Relaxed structures from a DFT study of O at the Σ5 (310)[001] symmetric tilt grain boundary in fcc Al

They can include metastable forms and reference structures, such as a clean host or a free molecule. Learned potentials proposed many of the starting structures, and made any amorphous part.

A periodic cell (Al176O), relaxed in r2SCAN with the first 24 atoms held:
177
Lattice="7.9893 6.3161 0 -7.9893 6.3161 0 0 0 28.652" pbc="T T T"
Al -0.998 0.87 0
Al -2.996 2.927 0
Al 0.999 2.927 0
Al -4.993 7.186 0
Al -0.999 7.186 0
Al 2.996 7.186 0
Al -2.996 9.243 0
Al 0.999 9.243 0
Al -2.996 5.407 1.286
Al 0.999 5.407 1.286
Al 4.993 5.407 1.286
Al 0.999 11.723 1.286
Al -0.998 3.461 1.794
Al 2.996 3.46 1.794
Al -0.999 9.777 1.794
Al 2.996 9.777 1.794
Al -0.998 3.461 26.858
Al 2.996 3.46 26.858
Al -0.999 9.777 26.858
Al 2.996 9.777 26.858
Al -2.996 5.407 27.366
Al 0.999 5.407 27.366
Al 4.993 5.407 27.366
Al 0.999 11.723 27.366
Al 1.003 1.57 2.375
Al -2.994 7.885 2.367
Al 1.004 7.885 2.374
Al 4.997 7.888 2.372
Al -4.992 6.024 3.03
Al -0.997 6.019 3.033
Al 3.003 6.024 3.036
Al 6.994 6.025 3.035
Al -2.989 4.09 3.715
Al 1.007 4.091 3.719
Al 4.999 4.094 3.714
Al 1.005 10.409 3.716
Al -0.992 2.205 4.294
Al -4.985 8.525 4.293
Al -0.993 8.524 4.287
Al 3.006 8.523 4.294
Al -6.981 6.632 4.94
Al -2.993 6.635 4.927
Al 1.009 6.633 4.941
Al 4.999 6.634 4.942
Al -4.983 4.734 5.562
Al -0.991 4.737 5.563
Al 3.005 4.738 5.573
Al -0.988 11.056 5.566
Al -2.984 2.836 6.211
Al 1.012 2.832 6.2
Al 1.011 9.149 6.204
Al -2.987 9.157 6.192
Al -0.983 0.939 6.828
Al -4.979 7.249 6.816
Al -0.992 7.264 6.809
Al 3.011 7.257 6.838
Al 1.014 5.35 7.468
Al -2.996 5.36 7.454
Al 5.008 5.362 7.474
Al 1.013 11.67 7.464
Al -0.978 3.46 8.091
Al 3.03 3.451 8.081
Al -0.981 9.787 8.087
Al 3.018 9.775 8.091
Al 1.024 1.538 8.725
Al -2.98 7.884 8.715
Al 1.015 7.896 8.731
Al 5.013 7.883 8.734
Al -1.029 6.021 9.301
Al -4.98 5.974 9.356
Al 3.035 5.989 9.371
Al 7.016 5.988 9.359
Al 1.1 4.001 9.98
Al -2.99 4.1 10.026
Al 5.022 4.094 10.011
Al 1.023 10.421 10.018
Al -0.971 2.194 10.617
Al -4.952 8.498 10.593
Al -0.977 8.548 10.587
Al 3.04 8.551 10.604
O 0.031 5.344 10.71
Al -6.962 6.58 11.292
Al -2.995 6.607 11.265
Al 5.035 6.601 11.274
Al 1.096 6.728 11.338
Al 3.053 4.736 11.936
Al -0.974 11.045 11.936
Al -4.97 4.739 11.962
Al -1.101 4.736 12.079
Al 1.023 2.796 12.548
Al -2.983 9.177 12.527
Al -2.976 2.816 12.553
Al 1.027 9.198 12.563
Al -0.98 0.855 13.073
Al -4.956 7.208 13.062
Al 3.063 7.205 13.07
Al -1.044 7.258 13.086
Al 3.006 3.398 14.335
Al 0.975 5.457 14.312
Al -0.985 9.722 14.341
Al 3.025 9.7 14.349
Al -0.982 3.348 14.358
Al 5.003 5.44 14.442
Al 1.034 11.757 14.426
Al -2.98 5.431 14.512
Al -4.981 7.243 15.64
Al 2.985 7.222 15.639
Al -0.984 0.899 15.651
Al -0.969 7.246 15.655
Al 1.014 2.858 16.146
Al 1.017 9.179 16.147
Al -2.989 2.838 16.157
Al -2.986 9.176 16.15
Al -4.978 4.748 16.729
Al -0.986 4.746 16.718
Al 3.005 4.743 16.729
Al -0.984 11.055 16.74
Al -6.975 6.607 17.392
Al -2.983 6.608 17.387
Al 1.01 6.609 17.4
Al 4.999 6.6 17.387
Al -0.989 2.223 18.07
Al -4.98 8.54 18.072
Al -0.99 8.541 18.075
Al 3.005 8.542 18.073
Al -2.985 4.105 18.649
Al 1.01 4.109 18.645
Al 1.01 10.421 18.65
Al 5.002 4.106 18.651
Al -4.982 5.991 19.291
Al -0.991 5.992 19.291
Al 3.006 5.99 19.297
Al 6.999 5.991 19.292
Al 1.011 1.569 19.921
Al -2.986 7.889 19.924
Al 1.009 7.886 19.926
Al 5.005 7.886 19.923
Al -0.989 3.472 20.561
Al 3.005 3.474 20.562
Al -0.989 9.79 20.563
Al 3.005 9.786 20.56
Al -2.987 5.37 21.183
Al 1.008 5.369 21.184
Al 5.002 5.369 21.184
Al 1.008 11.687 21.183
Al -0.993 0.946 21.828
Al -4.987 7.263 21.828
Al -0.994 7.262 21.825
Al 3.002 7.263 21.828
Al -2.991 2.845 22.449
Al 1.005 2.845 22.45
Al -2.993 9.16 22.448
Al 1.004 9.161 22.45
Al -4.988 4.745 23.085
Al -0.997 4.743 23.085
Al 3 4.745 23.086
Al -0.996 11.062 23.085
Al -6.984 6.64 23.715
Al -2.991 6.639 23.716
Al 1.004 6.639 23.716
Al 4.998 6.641 23.716
Al -0.997 2.21 24.362
Al -4.988 8.524 24.36
Al -0.997 8.526 24.362
Al 3 8.526 24.363
Al -2.993 4.092 24.937
Al 1.005 4.092 24.936
Al 4.997 4.092 24.937
Al 1.003 10.409 24.935
Al -4.99 6.025 25.62
Al -0.997 6.025 25.619
Al 2.998 6.026 25.618
Al 6.992 6.026 25.618
Al 1 1.57 26.279
Al -2.996 7.886 26.281
Al 1 7.886 26.28
Al 4.994 7.886 26.279

A periodic cell (Al175O), relaxed in r2SCAN with the first 24 atoms held:
176
Lattice="7.9893 6.3161 0 -7.9893 6.3161 0 0 0 28.652" pbc="T T T"
Al -0.998 0.87 0
Al -2.996 2.927 0
Al 0.999 2.927 0
Al -4.993 7.186 0
Al -0.999 7.186 0
Al 2.996 7.186 0
Al -2.996 9.243 0
Al 0.999 9.243 0
Al -2.996 5.407 1.286
Al 0.999 5.407 1.286
Al 4.993 5.407 1.286
Al 0.999 11.723 1.286
Al -0.998 3.461 1.794
Al 2.996 3.46 1.794
Al -0.999 9.777 1.794
Al 2.996 9.777 1.794
Al -0.998 3.461 26.858
Al 2.996 3.46 26.858
Al -0.999 9.777 26.858
Al 2.996 9.777 26.858
Al -2.996 5.407 27.366
Al 0.999 5.407 27.366
Al 4.993 5.407 27.366
Al 0.999 11.723 27.366
Al 1.004 1.572 2.374
Al -2.994 7.887 2.376
Al 1 7.89 2.376
Al 4.993 7.888 2.377
Al -4.992 6.027 3.033
Al -0.997 6.026 3.039
Al 2.993 6.025 3.033
Al 6.993 6.026 3.037
Al -2.991 4.1 3.717
Al 1.004 4.099 3.722
Al 4.995 4.099 3.721
Al 1.004 10.414 3.721
Al -0.991 2.216 4.294
Al -4.989 8.53 4.296
Al -0.993 8.531 4.295
Al 2.998 8.533 4.294
Al -6.983 6.641 4.942
Al -2.992 6.645 4.942
Al 1.006 6.642 4.946
Al 4.999 6.64 4.944
Al -4.987 4.749 5.572
Al -0.991 4.753 5.569
Al 3.003 4.75 5.577
Al -0.991 11.062 5.574
Al 1.008 2.848 6.213
Al -2.992 2.853 6.206
Al -2.987 9.164 6.207
Al 1.007 9.163 6.217
Al -0.984 0.951 6.835
Al -4.978 7.266 6.835
Al -0.989 7.268 6.835
Al 3.003 7.269 6.833
Al -2.987 5.376 7.472
Al 1.006 5.377 7.472
Al 5.003 5.37 7.486
Al 1.018 11.693 7.475
Al -0.98 3.485 8.086
Al 3.009 3.472 8.096
Al -0.983 9.793 8.095
Al 3.003 9.801 8.104
Al 1.034 1.577 8.749
Al -2.982 7.891 8.737
Al 5.003 7.91 8.718
Al 0.999 7.901 8.754
Al 3.003 6.011 9.349
Al 7.019 6.007 9.343
Al -4.986 6.005 9.37
Al -0.978 6.002 9.364
Al -2.986 4.141 10.012
Al 1.028 4.108 10.012
Al 4.997 4.102 10.013
Al 1.001 10.429 10.016
Al -0.978 2.253 10.559
Al -4.943 8.559 10.626
Al -1.017 8.559 10.62
Al 3.008 8.558 10.596
Al 5.006 6.661 11.215
Al -6.994 6.591 11.293
Al 1.045 6.61 11.288
Al -2.967 6.653 11.293
Al -0.974 4.743 11.923
Al 3.03 4.731 11.938
Al -4.972 4.752 11.947
Al -1.054 11.053 11.909
Al -2.98 2.888 12.502
Al 1.021 2.865 12.513
Al 1.014 9.193 12.528
Al -0.987 0.989 12.994
Al -4.965 7.245 13.014
Al -0.947 7.199 13.016
Al 3.05 7.211 13.037
O -1.993 10.65 13.408
Al -0.985 3.394 14.32
Al 3.003 3.381 14.323
Al -6.878 5.446 14.335
Al -2.982 5.435 14.276
Al 0.996 5.455 14.348
Al 3.031 9.673 14.326
Al 4.935 5.459 14.372
Al -0.93 9.604 14.39
Al -0.993 0.856 15.576
Al -4.951 7.221 15.596
Al -1.007 7.194 15.605
Al 2.996 7.207 15.62
Al -2.977 2.827 16.127
Al 1.016 2.828 16.112
Al -2.985 9.139 16.199
Al 1.031 9.133 16.162
Al -4.978 4.727 16.695
Al -0.978 4.716 16.704
Al 3.004 4.726 16.715
Al -0.98 11.02 16.747
Al -6.974 6.589 17.354
Al -2.986 6.575 17.383
Al 1.006 6.576 17.378
Al 5.002 6.575 17.366
Al -0.989 2.183 18.04
Al -4.995 8.512 18.058
Al -0.978 8.502 18.079
Al 3.009 8.515 18.063
Al -2.983 4.075 18.628
Al 1.008 4.076 18.631
Al 1.019 10.406 18.635
Al 4.997 4.087 18.654
Al -4.989 5.971 19.271
Al -0.984 5.963 19.282
Al 2.999 5.973 19.283
Al 7 5.974 19.278
Al 1.003 1.548 19.907
Al -2.989 7.865 19.919
Al 1.017 7.866 19.921
Al 5.008 7.862 19.908
Al -0.991 3.448 20.542
Al 2.999 3.454 20.548
Al 3.008 9.77 20.549
Al -0.985 9.77 20.556
Al -2.99 5.351 21.171
Al 1.009 5.352 21.171
Al 5.005 5.355 21.175
Al 1.009 11.67 21.172
Al -0.992 0.932 21.818
Al -4.991 7.247 21.814
Al -0.992 7.245 21.821
Al 3.004 7.248 21.818
Al -2.988 2.829 22.438
Al 1.003 2.829 22.439
Al -2.99 9.148 22.44
Al 1.008 9.147 22.442
Al -4.99 4.733 23.077
Al -0.994 4.733 23.075
Al 2.999 4.732 23.077
Al -0.993 11.053 23.079
Al -6.987 6.629 23.71
Al -2.991 6.629 23.707
Al 1.005 6.63 23.708
Al 4.999 6.631 23.709
Al -0.995 2.202 24.355
Al -4.993 8.517 24.354
Al -0.994 8.519 24.355
Al 2.998 8.519 24.358
Al -2.991 4.087 24.931
Al 1.002 4.087 24.932
Al 4.994 4.086 24.931
Al 1.003 10.403 24.932
Al -4.992 6.02 25.614
Al -0.996 6.02 25.613
Al 2.998 6.022 25.616
Al 6.994 6.021 25.615
Al 1.001 1.567 26.277
Al -2.997 7.884 26.272
Al 1.001 7.884 26.275
Al 4.996 7.885 26.276

A slab (Al175O), relaxed in r2SCAN with the first 24 atoms held:
176
Lattice="7.9893 6.3161 0 -7.9893 6.3161 0 0 0 40.44" pbc="T T F"
Al -0.998 3.526 19.047
Al 2.997 3.526 19.047
Al -0.998 9.842 19.047
Al 2.997 9.842 19.047
Al -2.995 5.48 19.573
Al 0.999 5.48 19.573
Al 4.994 5.48 19.573
Al 0.999 11.796 19.573
Al -2.995 2.933 20.843
Al 0.999 2.933 20.843
Al -2.995 9.249 20.843
Al 0.999 9.249 20.843
Al -0.998 0.877 21.005
Al -4.992 7.193 21.005
Al -0.998 7.193 21.005
Al 2.997 7.193 21.005
Al -2.995 5.362 22.151
Al 0.999 5.362 22.151
Al 4.994 5.362 22.151
Al 0.999 11.678 22.151
Al -0.998 3.425 22.66
Al 2.997 3.425 22.66
Al -0.998 9.741 22.66
Al 2.997 9.741 22.66
Al -0.99 3.567 6.562
Al 3.004 3.565 6.564
Al -0.991 9.881 6.561
Al 3.004 9.881 6.564
Al -2.986 5.396 7.042
Al 1.007 5.395 7.042
Al 5.004 5.394 7.043
Al 1.008 11.711 7.043
Al -0.99 1.016 7.599
Al -4.984 7.331 7.599
Al -0.99 7.332 7.599
Al 3.005 7.333 7.6
Al -2.986 2.885 8.357
Al 1.007 2.885 8.358
Al -2.987 9.2 8.358
Al 1.007 9.2 8.357
Al -4.987 4.797 9.004
Al -0.993 4.797 9.004
Al 3.002 4.797 9.003
Al -0.993 11.111 9.003
Al -6.984 6.68 9.564
Al -2.988 6.679 9.565
Al 1.005 6.681 9.564
Al 5.002 6.68 9.563
Al -0.992 2.226 10.223
Al -4.986 8.543 10.223
Al -0.991 8.543 10.223
Al 3.002 8.543 10.223
Al -2.99 4.117 10.872
Al 1.005 4.116 10.872
Al 4.999 4.116 10.872
Al 1.005 10.433 10.871
Al -4.985 6.024 11.49
Al -0.99 6.023 11.49
Al 3.004 6.022 11.489
Al 6.999 6.023 11.489
Al 1.005 1.594 12.111
Al -2.991 7.911 12.112
Al 1.004 7.911 12.112
Al 5 7.91 12.11
Al -0.992 3.501 12.753
Al 3.002 3.501 12.753
Al -0.992 9.817 12.753
Al 3.002 9.817 12.754
Al -2.993 5.416 13.379
Al 1.002 5.415 13.378
Al 4.998 5.415 13.379
Al 1.003 11.732 13.378
Al -0.998 0.993 14.02
Al -4.993 7.311 14.02
Al -0.997 7.31 14.022
Al 2.996 7.309 14.02
Al -2.993 2.891 14.643
Al 1.001 2.892 14.645
Al -2.994 9.208 14.644
Al 1.001 9.207 14.644
Al -4.99 4.796 15.269
Al -0.994 4.795 15.269
Al 3.001 4.795 15.268
Al -0.994 11.112 15.27
Al -6.987 6.691 15.904
Al -2.992 6.692 15.903
Al 1.004 6.692 15.902
Al 4.999 6.691 15.903
Al -0.995 2.262 16.554
Al -4.991 8.579 16.554
Al -0.996 8.579 16.554
Al 3 8.579 16.552
Al -2.992 4.155 17.125
Al 1.002 4.156 17.127
Al 4.996 4.156 17.127
Al 1.003 10.471 17.126
Al -4.992 6.08 17.804
Al -0.997 6.079 17.802
Al 2.998 6.08 17.803
Al 6.993 6.078 17.804
Al 0.998 1.625 18.453
Al -2.997 7.941 18.453
Al 0.998 7.942 18.45
Al 4.995 7.94 18.453
Al 0.999 1.54 23.236
Al -2.997 7.855 23.232
Al 1.005 7.856 23.235
Al 4.995 7.856 23.237
Al -4.994 5.991 23.89
Al -0.996 5.987 23.888
Al 3.001 5.989 23.889
Al 6.992 5.986 23.895
Al 1.004 4.048 24.575
Al -2.998 4.051 24.577
Al 4.999 4.055 24.575
Al 0.997 10.371 24.577
Al -0.997 8.485 25.149
Al -0.998 2.17 25.155
Al -4.991 8.486 25.162
Al 2.998 8.485 25.166
Al -6.992 6.597 25.796
Al -2.999 6.595 25.784
Al 1.003 6.594 25.787
Al 4.995 6.596 25.8
Al -5.001 4.697 26.422
Al -1.001 4.693 26.423
Al 3.003 4.697 26.424
Al -0.997 11.015 26.432
Al -3.001 2.786 27.066
Al 1.006 2.789 27.069
Al -2.99 9.11 27.062
Al 0.997 9.109 27.064
Al -0.995 0.88 27.691
Al -4.998 7.197 27.695
Al -0.996 7.199 27.661
Al 3.005 7.194 27.689
Al -3.004 5.297 28.32
Al 1.01 5.294 28.317
Al 4.99 5.302 28.36
Al 1.008 11.621 28.361
Al -0.996 3.397 28.939
Al 3.008 3.42 28.949
Al -0.994 9.732 28.945
Al 2.991 9.739 28.949
Al -3.015 7.802 29.541
Al 1.022 7.803 29.541
Al 1.012 1.516 29.598
Al 4.981 7.831 29.599
Al -0.997 5.897 30.165
Al 6.991 5.961 30.242
Al -5.009 5.922 30.276
Al 3.013 5.923 30.277
Al -3.019 4.074 30.872
Al 1.024 4.074 30.873
Al 5.046 4.076 30.947
Al 0.946 10.393 30.948
Al -0.998 8.389 31.294
Al -0.996 2.21 31.439
Al -4.961 8.514 31.42
Al 2.964 8.513 31.419
Al -2.912 6.597 32.125
Al 0.926 6.595 32.119
Al -6.955 6.65 32.172
Al 4.966 6.652 32.171
Al -0.998 4.677 32.764
Al -5.057 4.732 32.91
Al 3.065 4.733 32.905
Al -0.995 11.304 32.916
Al -3.07 2.853 33.416
Al 1.079 2.852 33.414
Al -2.649 9.086 33.397
Al 0.658 9.09 33.397
Al -0.996 1.167 33.935
Al -4.801 7.424 33.894
Al 2.809 7.427 33.89
O -0.997 9.801 33.973

A slab (Al176O), relaxed in r2SCAN with the first 24 atoms held:
177
Lattice="7.9893 6.3161 0 -7.9893 6.3161 0 0 0 40.44" pbc="T T F"
Al -0.998 3.526 19.047
Al 2.997 3.526 19.047
Al -0.998 9.842 19.047
Al 2.997 9.842 19.047
Al -2.995 5.48 19.573
Al 0.999 5.48 19.573
Al 4.994 5.48 19.573
Al 0.999 11.796 19.573
Al -2.995 2.933 20.843
Al 0.999 2.933 20.843
Al -2.995 9.249 20.843
Al 0.999 9.249 20.843
Al -0.998 0.877 21.005
Al -4.992 7.193 21.005
Al -0.998 7.193 21.005
Al 2.997 7.193 21.005
Al -2.995 5.362 22.151
Al 0.999 5.362 22.151
Al 4.994 5.362 22.151
Al 0.999 11.678 22.151
Al -0.998 3.425 22.66
Al 2.997 3.425 22.66
Al -0.998 9.741 22.66
Al 2.997 9.741 22.66
O 1.01 4.315 5.912
Al -0.596 3.562 6.535
Al 2.615 3.565 6.545
Al -1.043 9.973 6.534
Al 3.06 9.973 6.536
Al -2.786 5.309 6.956
Al 4.811 5.314 6.961
Al 1.01 5.78 7.016
Al 1.009 11.736 7.018
Al -1.037 7.417 7.543
Al 3.055 7.418 7.543
Al -0.968 1.03 7.574
Al -5.003 7.346 7.577
Al -2.941 2.903 8.322
Al -3.03 9.218 8.322
Al 1.008 9.232 8.307
Al 1.007 2.805 8.604
Al -4.964 4.826 8.98
Al -0.916 4.793 8.98
Al 2.923 4.794 8.981
Al -1.013 11.141 8.979
Al -2.953 6.659 9.489
Al 4.966 6.659 9.492
Al -6.983 6.642 9.599
Al 1.006 6.73 9.597
Al -1.012 8.567 10.189
Al 3.022 8.568 10.189
Al -1.036 2.21 10.258
Al -4.941 8.527 10.258
Al 1.004 10.427 10.844
Al -2.978 4.136 10.853
Al 1.006 4.136 10.946
Al 4.989 4.135 10.855
Al -4.981 6.025 11.487
Al -0.994 6.032 11.474
Al 3.009 6.035 11.475
Al 6.993 6.025 11.485
Al 1.005 1.599 12.13
Al -2.977 7.91 12.101
Al 1.005 7.923 12.109
Al 4.985 7.912 12.1
Al -0.999 9.819 12.739
Al 3.008 9.82 12.739
Al -0.998 3.505 12.765
Al 3.01 3.504 12.765
Al -2.986 5.418 13.371
Al 1.004 5.426 13.395
Al 4.994 5.419 13.37
Al 1.003 11.723 13.366
Al -0.999 0.993 14.019
Al -4.988 7.307 14.021
Al -0.994 7.311 14.016
Al 2.994 7.314 14.016
Al -2.996 2.891 14.641
Al -2.989 9.203 14.639
Al 1 9.213 14.641
Al 1.001 2.892 14.654
Al -4.986 4.8 15.265
Al -0.996 4.798 15.272
Al 3.002 4.798 15.27
Al -0.996 11.114 15.264
Al -6.985 6.686 15.899
Al -2.99 6.693 15.904
Al 1.002 6.696 15.909
Al 4.996 6.695 15.903
Al -0.996 2.262 16.553
Al -4.99 8.578 16.556
Al -0.996 8.579 16.551
Al 2.999 8.58 16.551
Al -2.991 4.156 17.125
Al 1.002 4.158 17.128
Al 4.997 4.155 17.123
Al 1.003 10.473 17.124
Al -4.992 6.081 17.808
Al -0.998 6.081 17.804
Al 3 6.081 17.805
Al 6.993 6.08 17.804
Al 0.999 1.625 18.454
Al -2.995 7.941 18.457
Al 0.998 7.944 18.456
Al 4.994 7.941 18.455
Al 1 1.538 23.232
Al -2.994 7.856 23.233
Al 1 7.857 23.232
Al 4.996 7.855 23.234
Al -4.991 5.989 23.891
Al -0.997 5.988 23.89
Al 2.998 5.988 23.89
Al 6.994 5.987 23.893
Al -2.994 4.054 24.574
Al 1 4.053 24.573
Al 4.996 4.053 24.574
Al 1.001 10.37 24.575
Al -0.997 2.17 25.159
Al -4.992 8.485 25.16
Al -0.998 8.487 25.159
Al 2.998 8.488 25.159
Al -6.992 6.597 25.793
Al -2.997 6.598 25.792
Al 0.998 6.598 25.791
Al 4.993 6.597 25.792
Al -4.996 4.697 26.427
Al -1.001 4.697 26.424
Al 2.994 4.697 26.426
Al -1.001 11.012 26.427
Al -2.995 2.794 27.065
Al 0.998 2.793 27.065
Al -2.997 9.11 27.065
Al 0.998 9.111 27.064
Al -0.996 0.884 27.69
Al -4.991 7.201 27.689
Al -0.997 7.201 27.688
Al 2.998 7.2 27.688
Al -2.994 5.299 28.331
Al 1.001 5.299 28.329
Al 4.996 5.3 28.331
Al 1.001 11.615 28.332
Al -0.994 3.407 28.954
Al 3.001 3.407 28.954
Al -0.994 9.723 28.954
Al 3 9.723 28.954
Al 1.001 1.5 29.576
Al -2.994 7.816 29.576
Al 1 7.815 29.575
Al 4.995 7.816 29.577
Al -4.992 5.929 30.221
Al -0.998 5.929 30.221
Al 2.997 5.929 30.221
Al 6.992 5.929 30.223
Al -2.996 4.064 30.882
Al 1 4.064 30.881
Al 4.994 4.064 30.882
Al 1 10.38 30.881
Al -0.998 2.18 31.443
Al -4.992 8.497 31.443
Al -0.997 8.497 31.444
Al 2.996 8.495 31.443
Al -6.987 6.585 32.089
Al -2.991 6.585 32.088
Al 1.002 6.584 32.087
Al 4.996 6.584 32.089
Al -4.992 4.715 32.846
Al -0.997 4.715 32.847
Al 2.997 4.715 32.848
Al -0.997 11.032 32.847
Al -2.996 2.776 33.403
Al 1 2.779 33.405
Al -2.993 9.093 33.404
Al 1 9.093 33.403
Al -0.997 0.949 33.886
Al -4.991 7.265 33.884
Al -0.995 7.264 33.887
Al 2.996 7.264 33.887

A slab (Al176O), relaxed in r2SCAN with the first 24 atoms held:
177
Lattice="7.9893 6.3161 0 -7.9893 6.3161 0 0 0 40.44" pbc="T T F"
Al -0.998 3.526 19.047
Al 2.997 3.526 19.047
Al -0.998 9.842 19.047
Al 2.997 9.842 19.047
Al -2.995 5.48 19.573
Al 0.999 5.48 19.573
Al 4.994 5.48 19.573
Al 0.999 11.796 19.573
Al -2.995 2.933 20.843
Al 0.999 2.933 20.843
Al -2.995 9.249 20.843
Al 0.999 9.249 20.843
Al -0.998 0.877 21.005
Al -4.992 7.193 21.005
Al -0.998 7.193 21.005
Al 2.997 7.193 21.005
Al -2.995 5.362 22.151
Al 0.999 5.362 22.151
Al 4.994 5.362 22.151
Al 0.999 11.678 22.151
Al -0.998 3.425 22.66
Al 2.997 3.425 22.66
Al -0.998 9.741 22.66
Al 2.997 9.741 22.66
Al -0.957 3.926 6.433
Al 3.071 3.57 6.554
Al 3.008 9.838 6.562
Al -0.986 9.853 6.566
O -0.249 2.297 6.768
Al -3.057 5.397 7.027
Al 5.011 5.387 7.026
Al 1.093 5.487 7.067
Al 1.038 11.641 7.062
Al -1.051 0.896 7.574
Al -4.964 7.335 7.602
Al -1.01 7.318 7.623
Al 3.042 7.337 7.614
Al 0.941 2.839 8.143
Al -3.008 2.925 8.403
Al -2.978 9.196 8.371
Al 1.005 9.177 8.366
Al -5.001 4.787 9.014
Al -0.984 4.818 9.013
Al 2.999 4.77 9.009
Al -0.996 11.09 9.013
Al -6.996 6.692 9.536
Al -3.006 6.677 9.582
Al 1.016 6.683 9.587
Al 4.982 6.667 9.568
Al -0.978 2.224 10.194
Al -5.008 8.55 10.202
Al -0.995 8.534 10.235
Al 2.995 8.541 10.234
Al 1.009 4.104 10.843
Al -2.991 4.128 10.89
Al 4.999 4.112 10.884
Al 0.997 10.436 10.873
Al -4.996 6.028 11.491
Al -0.991 6.017 11.489
Al 3.009 6.019 11.504
Al 6.996 6.029 11.482
Al 1.005 1.599 12.101
Al -2.999 7.91 12.104
Al 1 7.911 12.126
Al 5 7.911 12.1
Al -0.99 3.501 12.744
Al 3.003 3.502 12.754
Al -0.998 9.818 12.762
Al 3.002 9.815 12.755
Al -2.994 5.417 13.385
Al 0.996 5.406 13.366
Al 5.003 5.418 13.383
Al 0.998 11.731 13.373
Al -0.998 0.998 14.015
Al -4.992 7.307 14.017
Al -1.001 7.311 14.022
Al 2.997 7.308 14.018
Al -2.995 2.895 14.638
Al 1 2.888 14.639
Al -2.999 9.205 14.644
Al 1.001 9.21 14.648
Al -4.991 4.798 15.272
Al -0.993 4.794 15.268
Al 2.994 4.796 15.269
Al -0.996 11.111 15.273
Al -6.989 6.691 15.9
Al -2.994 6.692 15.906
Al 1.003 6.691 15.903
Al 4.998 6.692 15.899
Al -0.996 2.265 16.549
Al -4.996 8.579 16.556
Al -0.996 8.58 16.551
Al 3 8.58 16.554
Al -2.992 4.156 17.125
Al 1 4.156 17.126
Al 4.997 4.156 17.124
Al 1.001 10.472 17.126
Al -4.991 6.08 17.803
Al -0.998 6.079 17.803
Al 2.999 6.082 17.806
Al 6.993 6.081 17.807
Al 0.995 1.626 18.453
Al -2.996 7.941 18.453
Al 0.998 7.941 18.451
Al 4.995 7.943 18.453
Al 1.001 1.539 23.232
Al -2.992 7.854 23.233
Al 0.999 7.856 23.234
Al 4.996 7.855 23.233
Al -4.991 5.987 23.89
Al -0.996 5.987 23.89
Al 2.998 5.988 23.891
Al 6.994 5.986 23.89
Al -2.994 4.052 24.572
Al 1.001 4.052 24.573
Al 4.996 4.052 24.573
Al 1 10.368 24.573
Al -0.997 2.169 25.158
Al -4.991 8.484 25.158
Al -0.997 8.485 25.16
Al 2.997 8.485 25.159
Al -6.991 6.595 25.791
Al -2.996 6.595 25.792
Al 0.998 6.596 25.791
Al 4.993 6.595 25.791
Al -4.995 4.694 26.425
Al -1 4.694 26.424
Al 2.994 4.694 26.425
Al -1 11.01 26.427
Al -2.996 2.791 27.062
Al 1 2.791 27.063
Al -2.996 9.107 27.063
Al 0.999 9.108 27.064
Al -0.996 0.881 27.688
Al -4.99 7.197 27.687
Al -0.995 7.197 27.688
Al 2.998 7.197 27.688
Al -2.993 5.295 28.329
Al 1.002 5.295 28.329
Al 4.997 5.296 28.33
Al 1.003 11.612 28.33
Al -0.992 3.403 28.952
Al 3.002 3.402 28.952
Al -0.993 9.719 28.953
Al 3.002 9.718 28.952
Al 1.002 1.496 29.575
Al -2.993 7.812 29.575
Al 1.001 7.812 29.576
Al 4.997 7.812 29.574
Al -4.991 5.924 30.219
Al -0.996 5.925 30.22
Al 2.999 5.924 30.22
Al 6.994 5.925 30.221
Al -2.993 4.059 30.879
Al 1 4.059 30.88
Al 4.997 4.059 30.881
Al 1.001 10.376 30.88
Al -0.996 2.175 31.442
Al -4.991 8.491 31.442
Al -0.996 8.491 31.443
Al 2.998 8.491 31.442
Al -6.985 6.58 32.087
Al -2.989 6.579 32.087
Al 1.004 6.579 32.087
Al 5 6.58 32.087
Al -4.99 4.71 32.844
Al -0.995 4.71 32.846
Al 2.998 4.71 32.845
Al -0.995 11.027 32.846
Al -2.992 2.772 33.401
Al 1.002 2.771 33.403
Al -2.991 9.088 33.402
Al 1.001 9.086 33.401
Al -0.994 0.944 33.885
Al -4.989 7.26 33.883
Al -0.994 7.258 33.886
Al 3 7.26 33.884
